Orthorhombic Cu3AgTiTe4 from first principles

This crystal was built from Cu4TiTe4 (I-42m; itself a constructed crystal) by replacing 25% of the Cu by Ag in an ordered pattern.

Structure relaxed by HSE06 in the program VASP. Also run on that structure: SCAN (GPAW). Relaxed separately: r2SCAN (VASP) and the machine-learned potential PET-OMat-S.

Computing times, on virtual CPUs of a shared Intel Xeon server
Method | k-points | One run
HSE06 (VASP) | 2×2×2 | not given
r2SCAN (VASP) | 6×6×6 | not given
SCAN (GPAW) | 6×6×6 | 12 min on 8 CPUs
PET-OMat-S | n/a | under 1 s on 1 CPU
One run is the wall time to compute the 9-atom cell from scratch, at fixed geometry with those k-points, plus any analysis of its bands, orbitals and charges, which differs between methods. Semilocal runs correct the energies, forces and stresses of HSE06 (VASP) for a coarse k-mesh, and a single run's time leaves them out.

Spin-orbit coupling is left out of the properties listed below, though the crystal holds Te. Optical values are for the mean permittivity over polarisations, from direct transitions, broadened by 0.1 eV or more, and lack excitons, local fields and phonons. They have a k-mesh of their own (8×8×8), which can leave them a few per cent off. For HSE06 they come from its own bands, often on a coarser mesh. The onset of absorption is not the band gap. In tests on known crystals, it was typically 23% too low in PBEsol and 8% too low in r2SCAN, but 9% too high with the hybrid HSE06. In tests on known crystals, the index and extinction at 193 nm were typically 0.1 off, and at times 0.6. A method whose gap is too narrow can find absorption in a crystal that is really transparent at that wavelength. The HSE06 k-mesh is coarse, which can put its gap about 0.1 eV off.

{"space_group": "I222 (No. 23)", "abc_angstrom": [6.029, 6.289, 12.037], "angles": [90, 90, 90], "sites": [["Ti", "2a", 0, 0, 0], ["Ag", "2d", 0, 0.5, 0], ["Cu", "2b", 0.5, 0, 0], ["Cu", "4i", 0, 0, 0.2437], ["Te", "8k", 0.24, 0.2666, 0.3711]]}

At 0 K, PET-OMat-S finds no imaginary vibration in a supercell of 72 atoms. Its HSE06 energy of mixing from Cu4TiTe4 and Ag4TiTe4 in the I-42m structure is +9 meV/atom.

Band gap (eV): HSE06 gives 1.56, r2SCAN gives 1.07, SCAN gives 1.03
Formation energy (eV/atom): HSE06 gives −0.425, r2SCAN gives −0.348, PET-OMat-S gives −0.283
Volume per atom (Å³): HSE06 gives 25.36, r2SCAN gives 24.96, PET-OMat-S gives 25.35
Onset of strong absorption (10 per μm), in eV: HSE06 gives 2.07, r2SCAN gives 1.46
Reflectance at 589 nm (%): HSE06 gives 38.4, r2SCAN gives 45.4
Refractive index at 589 nm: HSE06 gives 4.17, r2SCAN gives 3.69
Extinction coefficient at 193 nm: HSE06 gives 2.09, r2SCAN gives 1.80
Bulk modulus (GPa): PET-OMat-S gives 46

In HSE06 the gap is indirect; the valence edge is mainly Te p.